Relaxed structures from a DFT study of SiCl4 adsorbed on bare Cu(100)

They can include metastable forms and reference structures, such as a clean host or a free molecule. Learned potentials proposed many of the starting structures, and made any amorphous part.

A slab (Cl4Cu64Si), relaxed in r2SCAN+rVV10 with the first 32 atoms held:
69
Lattice="10.07 0 0 0 10.07 0 0 0 26" pbc="T T F"
Cu 1.259 1.259 5
Cu 3.776 1.259 5
Cu 6.294 1.259 5
Cu 8.811 1.259 5
Cu 1.259 3.776 5
Cu 3.776 3.776 5
Cu 6.294 3.776 5
Cu 8.811 3.776 5
Cu 1.259 6.294 5
Cu 3.776 6.294 5
Cu 6.294 6.294 5
Cu 8.811 6.294 5
Cu 1.259 8.811 5
Cu 3.776 8.811 5
Cu 6.294 8.811 5
Cu 8.811 8.811 5
Cu 0 0 6.78
Cu 2.518 0 6.78
Cu 5.035 0 6.78
Cu 7.553 0 6.78
Cu 0 2.518 6.78
Cu 2.518 2.518 6.78
Cu 5.035 2.518 6.78
Cu 7.553 2.518 6.78
Cu 0 5.035 6.78
Cu 2.518 5.035 6.78
Cu 5.035 5.035 6.78
Cu 7.553 5.035 6.78
Cu 0 7.553 6.78
Cu 2.518 7.553 6.78
Cu 5.035 7.553 6.78
Cu 7.553 7.553 6.78
Cu 1.257 1.26 8.588
Cu 3.776 1.26 8.576
Cu 6.293 1.257 8.571
Cu 8.814 1.258 8.582
Cu 1.259 3.774 8.582
Cu 3.774 3.775 8.579
Cu 6.293 3.779 8.572
Cu 8.81 3.777 8.575
Cu 1.261 6.294 8.571
Cu 3.779 6.293 8.574
Cu 6.292 6.296 8.574
Cu 8.809 6.295 8.572
Cu 1.258 8.812 8.576
Cu 3.779 8.809 8.574
Cu 6.295 8.809 8.574
Cu 8.813 8.814 8.579
Cu 5.039 0 10.31
Cu 7.549 0.001 10.311
Cu 2.52 2.516 10.325
Cu 5.04 2.518 10.308
Cu 7.541 2.517 10.306
Cu 10.062 2.526 10.318
Cu 0.001 5.046 10.306
Cu 2.517 5.038 10.312
Cu 5.035 5.034 10.313
Cu 7.552 5.036 10.308
Cu 0 7.547 10.306
Cu 2.518 7.549 10.31
Cu 5.035 7.553 10.314
Cu 7.554 7.553 10.313
Cu 0.002 10.067 10.326
Cu 2.528 10.06 10.303
Cl 9.604 2.967 13.344
Cl 2.714 2.068 13.406
Cl 0.333 9.831 13.382
Si 0.852 1.601 14.058
Cl 0.818 1.612 16.077

A slab (Cl4Cu64Si), relaxed in r2SCAN+rVV10 with the first 32 atoms held:
69
Lattice="10.07 0 0 0 10.07 0 0 0 26" pbc="T T F"
Cu 1.259 1.259 5
Cu 3.776 1.259 5
Cu 6.294 1.259 5
Cu 8.811 1.259 5
Cu 1.259 3.776 5
Cu 3.776 3.776 5
Cu 6.294 3.776 5
Cu 8.811 3.776 5
Cu 1.259 6.294 5
Cu 3.776 6.294 5
Cu 6.294 6.294 5
Cu 8.811 6.294 5
Cu 1.259 8.811 5
Cu 3.776 8.811 5
Cu 6.294 8.811 5
Cu 8.811 8.811 5
Cu 0 0 6.78
Cu 2.518 0 6.78
Cu 5.035 0 6.78
Cu 7.553 0 6.78
Cu 0 2.518 6.78
Cu 2.518 2.518 6.78
Cu 5.035 2.518 6.78
Cu 7.553 2.518 6.78
Cu 0 5.035 6.78
Cu 2.518 5.035 6.78
Cu 5.035 5.035 6.78
Cu 7.553 5.035 6.78
Cu 0 7.553 6.78
Cu 2.518 7.553 6.78
Cu 5.035 7.553 6.78
Cu 7.553 7.553 6.78
Cu 1.261 1.258 8.574
Cu 3.775 1.261 8.575
Cu 6.291 1.26 8.571
Cu 8.814 1.259 8.571
Cu 1.262 3.774 8.574
Cu 3.778 3.774 8.574
Cu 6.295 3.779 8.579
Cu 8.81 3.777 8.577
Cu 1.258 6.295 8.575
Cu 3.776 6.292 8.571
Cu 6.296 6.294 8.583
Cu 8.809 6.295 8.588
Cu 1.257 8.81 8.578
Cu 3.775 8.815 8.572
Cu 6.293 8.813 8.575
Cu 8.812 8.809 8.582
Cu 0 0.003 10.311
Cu 2.518 -0.001 10.313
Cu 5.034 0.002 10.308
Cu 7.553 0.012 10.305
Cu 0 2.514 10.31
Cu 2.518 2.518 10.314
Cu 5.037 2.518 10.313
Cu 7.553 2.512 10.307
Cu 0.01 5.026 10.303
Cu 2.521 5.035 10.31
Cu 5.031 5.036 10.31
Cu 7.554 5.033 10.327
Cu 0.003 7.551 10.323
Cu 2.522 7.553 10.307
Cu 5.024 7.552 10.306
Cu 7.544 7.563 10.319
Cl 7.117 8.043 13.335
Cl 7.81 4.812 13.38
Cl 0.194 7.041 13.418
Si 8.385 6.635 14.058
Cl 8.337 6.652 16.077

A slab (Cl4Cu64Si), relaxed in r2SCAN+rVV10 with the first 32 atoms held:
69
Lattice="10.07 0 0 0 10.07 0 0 0 26" pbc="T T F"
Cu 1.259 1.259 5
Cu 3.776 1.259 5
Cu 6.294 1.259 5
Cu 8.811 1.259 5
Cu 1.259 3.776 5
Cu 3.776 3.776 5
Cu 6.294 3.776 5
Cu 8.811 3.776 5
Cu 1.259 6.294 5
Cu 3.776 6.294 5
Cu 6.294 6.294 5
Cu 8.811 6.294 5
Cu 1.259 8.811 5
Cu 3.776 8.811 5
Cu 6.294 8.811 5
Cu 8.811 8.811 5
Cu 0 0 6.78
Cu 2.518 0 6.78
Cu 5.035 0 6.78
Cu 7.553 0 6.78
Cu 0 2.518 6.78
Cu 2.518 2.518 6.78
Cu 5.035 2.518 6.78
Cu 7.553 2.518 6.78
Cu 0 5.035 6.78
Cu 2.518 5.035 6.78
Cu 5.035 5.035 6.78
Cu 7.553 5.035 6.78
Cu 0 7.553 6.78
Cu 2.518 7.553 6.78
Cu 5.035 7.553 6.78
Cu 7.553 7.553 6.78
Cu 1.253 1.247 8.576
Cu 3.761 1.246 8.579
Cu 8.809 1.237 8.583
Cu 6.313 1.265 8.587
Cu 1.245 3.76 8.567
Cu 3.778 3.776 8.558
Cu 6.297 3.779 8.583
Cu 8.802 3.777 8.551
Cu 1.265 6.304 8.58
Cu 3.763 6.307 8.586
Cu 6.293 6.289 8.557
Cu 8.827 6.309 8.586
Cu 1.258 8.812 8.558
Cu 3.766 8.806 8.577
Cu 6.31 8.827 8.573
Cu 8.824 8.826 8.602
Cu 5.03 0.003 10.291
Cu 2.52 2.525 10.303
Cu 5.021 2.518 10.296
Cu 10.068 2.522 10.343
Cu 7.546 2.553 10.328
Cu 0.003 5.021 10.29
Cu 2.515 5.005 10.295
Cu 5.024 5.043 10.303
Cu 7.551 5.064 10.316
Cu 7.539 7.537 10.293
Cu 5.062 7.556 10.292
Cu 0.015 0.029 10.369
Cu 2.555 0.028 10.358
Cu 2.563 7.506 10.367
Cu 10.044 7.519 10.36
Cu 7.517 10.052 10.397
Cl 1.31 8.739 12.003
Si 9.19 2.101 12.381
Cl 8.119 0.243 12.751
Cl 7.733 3.483 13.06
Cl 0.524 2.085 13.895

A slab (Cl4Cu64Si), relaxed in rev-vdW-DF2 with the first 32 atoms held:
69
Lattice="10.204 0 0 0 10.204 0 0 0 26.3458" pbc="T T F"
Cu 1.276 1.276 5.066
Cu 3.826 1.276 5.066
Cu 6.378 1.276 5.066
Cu 8.928 1.276 5.066
Cu 1.276 3.826 5.066
Cu 3.826 3.826 5.066
Cu 6.378 3.826 5.066
Cu 8.928 3.826 5.066
Cu 1.276 6.378 5.066
Cu 3.826 6.378 5.066
Cu 6.378 6.378 5.066
Cu 8.928 6.378 5.066
Cu 1.276 8.928 5.066
Cu 3.826 8.928 5.066
Cu 6.378 8.928 5.066
Cu 8.928 8.928 5.066
Cu 0 0 6.87
Cu 2.551 0 6.87
Cu 5.102 0 6.87
Cu 7.653 0 6.87
Cu 0 2.551 6.87
Cu 2.551 2.551 6.87
Cu 5.102 2.551 6.87
Cu 7.653 2.551 6.87
Cu 0 5.102 6.87
Cu 2.551 5.102 6.87
Cu 5.102 5.102 6.87
Cu 7.653 5.102 6.87
Cu 0 7.653 6.87
Cu 2.551 7.653 6.87
Cu 5.102 7.653 6.87
Cu 7.653 7.653 6.87
Cu 1.275 1.277 8.691
Cu 3.827 1.276 8.685
Cu 6.378 1.274 8.682
Cu 8.929 1.276 8.688
Cu 1.276 3.826 8.689
Cu 3.826 3.827 8.687
Cu 6.377 3.829 8.683
Cu 8.928 3.828 8.685
Cu 1.277 6.378 8.683
Cu 3.829 6.377 8.685
Cu 6.377 6.379 8.685
Cu 8.927 6.378 8.683
Cu 1.275 8.928 8.684
Cu 3.829 8.927 8.684
Cu 6.378 8.927 8.685
Cu 8.928 8.929 8.687
Cu 5.104 0.001 10.446
Cu 7.652 0.001 10.447
Cu 5.107 2.551 10.441
Cu 7.646 2.551 10.441
Cu 10.198 2.556 10.446
Cu 0.001 5.109 10.442
Cu 2.551 5.105 10.445
Cu 5.102 5.101 10.447
Cu 7.653 5.102 10.445
Cu 0 7.651 10.443
Cu 2.551 7.651 10.445
Cu 5.102 7.653 10.448
Cu 7.654 7.653 10.448
Cu 0.001 10.202 10.448
Cu 2.557 10.198 10.437
Cu 2.554 2.55 10.451
Cl 9.774 2.924 13.63
Cl 2.839 2.312 13.657
Cl 0.668 9.988 13.709
Si 1.025 1.687 14.351
Cl 1.019 1.736 16.384

A slab (Cl4Cu64Si), relaxed in vdW-DF2 with the first 32 atoms held:
69
Lattice="10.6168 0 0 0 10.6168 0 0 0 27.4118" pbc="T T F"
Cu 1.327 1.327 5.271
Cu 3.981 1.327 5.271
Cu 6.636 1.327 5.271
Cu 9.289 1.327 5.271
Cu 1.327 3.981 5.271
Cu 3.981 3.981 5.271
Cu 6.636 3.981 5.271
Cu 9.289 3.981 5.271
Cu 1.327 6.636 5.271
Cu 3.981 6.636 5.271
Cu 6.636 6.636 5.271
Cu 9.289 6.636 5.271
Cu 1.327 9.289 5.271
Cu 3.981 9.289 5.271
Cu 6.636 9.289 5.271
Cu 9.289 9.289 5.271
Cu 0 0 7.148
Cu 2.655 0 7.148
Cu 5.308 0 7.148
Cu 7.963 0 7.148
Cu 0 2.655 7.148
Cu 2.655 2.655 7.148
Cu 5.308 2.655 7.148
Cu 7.963 2.655 7.148
Cu 0 5.308 7.148
Cu 2.655 5.308 7.148
Cu 5.308 5.308 7.148
Cu 7.963 5.308 7.148
Cu 0 7.963 7.148
Cu 2.655 7.963 7.148
Cu 5.308 7.963 7.148
Cu 7.963 7.963 7.148
Cu 1.327 1.327 9.035
Cu 3.984 1.328 9.033
Cu 6.635 1.326 9.032
Cu 9.288 1.326 9.034
Cu 1.328 3.984 9.034
Cu 3.982 3.983 9.034
Cu 6.635 3.983 9.032
Cu 9.287 3.984 9.032
Cu 1.329 6.636 9.032
Cu 3.983 6.635 9.034
Cu 6.635 6.637 9.034
Cu 9.288 6.637 9.032
Cu 1.327 9.288 9.033
Cu 3.984 9.287 9.032
Cu 6.636 9.289 9.034
Cu 9.289 9.289 9.034
Cu 10.612 2.659 10.841
Cu 2.66 10.612 10.844
Cu 5.31 0 10.857
Cu 7.962 0 10.856
Cu 2.656 2.654 10.851
Cu 5.311 2.655 10.855
Cu 7.957 2.654 10.852
Cu 0 5.314 10.852
Cu 2.654 5.31 10.856
Cu 5.309 5.308 10.858
Cu 7.963 5.309 10.856
Cu 0 7.961 10.855
Cu 2.654 7.962 10.857
Cu 5.309 7.963 10.858
Cu 7.964 7.963 10.858
Cu 0 10.615 10.851
Cl 10.171 3.091 14.316
Cl 2.805 2.239 14.355
Cl 0.438 10.464 14.355
Si 0.927 1.731 15.034
Cl 0.909 1.75 17.089

A slab (Cl4Cu64Si), relaxed in rev-vdW-DF2 with the first 32 atoms held:
69
Lattice="10.204 0 0 0 10.204 0 0 0 26.3458" pbc="T T F"
Cu 1.276 1.276 5.066
Cu 3.826 1.276 5.066
Cu 6.378 1.276 5.066
Cu 8.928 1.276 5.066
Cu 1.276 3.826 5.066
Cu 3.826 3.826 5.066
Cu 6.378 3.826 5.066
Cu 8.928 3.826 5.066
Cu 1.276 6.378 5.066
Cu 3.826 6.378 5.066
Cu 6.378 6.378 5.066
Cu 8.928 6.378 5.066
Cu 1.276 8.928 5.066
Cu 3.826 8.928 5.066
Cu 6.378 8.928 5.066
Cu 8.928 8.928 5.066
Cu 0 0 6.87
Cu 2.551 0 6.87
Cu 5.102 0 6.87
Cu 7.653 0 6.87
Cu 0 2.551 6.87
Cu 2.551 2.551 6.87
Cu 5.102 2.551 6.87
Cu 7.653 2.551 6.87
Cu 0 5.102 6.87
Cu 2.551 5.102 6.87
Cu 5.102 5.102 6.87
Cu 7.653 5.102 6.87
Cu 0 7.653 6.87
Cu 2.551 7.653 6.87
Cu 5.102 7.653 6.87
Cu 7.653 7.653 6.87
Cu 1.274 1.277 8.678
Cu 3.834 1.26 8.684
Cu 6.381 1.27 8.698
Cu 8.923 1.284 8.678
Cu 1.273 3.825 8.666
Cu 3.833 3.844 8.687
Cu 6.388 3.828 8.704
Cu 8.907 3.826 8.713
Cu 1.277 6.377 8.664
Cu 3.833 6.38 8.684
Cu 6.377 6.38 8.658
Cu 8.92 6.379 8.686
Cu 1.277 8.932 8.666
Cu 3.851 8.926 8.712
Cu 6.371 8.928 8.7
Cu 8.916 8.919 8.68
Cu 0.018 0.001 10.44
Cu 2.532 0 10.432
Cu 0.019 2.552 10.434
Cu 2.548 2.553 10.435
Cu 5.071 2.558 10.414
Cu 0.02 5.105 10.43
Cu 2.535 5.101 10.43
Cu 0.015 7.657 10.426
Cu 2.533 7.653 10.43
Cu 5.079 0.014 10.53
Cu 7.655 2.553 10.523
Cu 5.064 5.074 10.482
Cu 7.691 5.099 10.478
Cu 5.069 7.655 10.476
Cu 7.686 7.672 10.49
Cu 7.707 10.178 10.453
Cl 6.383 6.348 12.153
Si 7.26 0.365 12.608
Cl 5.181 0.01 13.078
Cl 7.413 2.473 13.068
Cl 8.269 9.66 14.179

A slab (Cl4Cu64Si), relaxed in vdW-DF2 with the first 32 atoms held:
69
Lattice="10.6168 0 0 0 10.6168 0 0 0 27.4118" pbc="T T F"
Cu 1.327 1.327 5.271
Cu 3.981 1.327 5.271
Cu 6.636 1.327 5.271
Cu 9.289 1.327 5.271
Cu 1.327 3.981 5.271
Cu 3.981 3.981 5.271
Cu 6.636 3.981 5.271
Cu 9.289 3.981 5.271
Cu 1.327 6.636 5.271
Cu 3.981 6.636 5.271
Cu 6.636 6.636 5.271
Cu 9.289 6.636 5.271
Cu 1.327 9.289 5.271
Cu 3.981 9.289 5.271
Cu 6.636 9.289 5.271
Cu 9.289 9.289 5.271
Cu 0 0 7.148
Cu 2.655 0 7.148
Cu 5.308 0 7.148
Cu 7.963 0 7.148
Cu 0 2.655 7.148
Cu 2.655 2.655 7.148
Cu 5.308 2.655 7.148
Cu 7.963 2.655 7.148
Cu 0 5.308 7.148
Cu 2.655 5.308 7.148
Cu 5.308 5.308 7.148
Cu 7.963 5.308 7.148
Cu 0 7.963 7.148
Cu 2.655 7.963 7.148
Cu 5.308 7.963 7.148
Cu 7.963 7.963 7.148
Cu 1.324 1.331 9.015
Cu 3.987 1.314 9.025
Cu 9.275 1.324 9.04
Cu 1.329 3.98 9.004
Cu 4 4.011 9.046
Cu 1.33 6.638 9.007
Cu 3.992 6.618 9.041
Cu 6.632 6.618 9.032
Cu 9.278 6.616 9.037
Cu 1.325 9.288 9.014
Cu 3.984 9.298 9.031
Cu 6.636 9.311 9.046
Cu 9.287 9.302 9.015
Cu 6.651 1.311 9.069
Cu 6.647 3.994 9.076
Cu 9.26 3.987 9.07
Cu 0.039 0.001 10.84
Cu 2.624 0.003 10.84
Cu 5.272 2.64 10.809
Cu 0.031 2.659 10.836
Cu 2.652 2.658 10.845
Cu 0.04 5.308 10.843
Cu 2.616 5.307 10.843
Cu 0.008 7.961 10.834
Cu 2.644 7.962 10.843
Cu 5.281 7.983 10.807
Cu 7.986 7.973 10.811
Cu 5.233 -0.001 10.92
Cu 7.983 2.648 10.9
Cu 8.044 10.549 10.947
Cu 5.192 5.289 10.982
Cu 8.078 5.32 10.971
Cl 6.636 5.74 12.81
Si 7.654 0.223 13.195
Cl 5.531 10.516 13.637
Cl 7.898 2.316 13.715
Cl 8.661 9.779 14.706
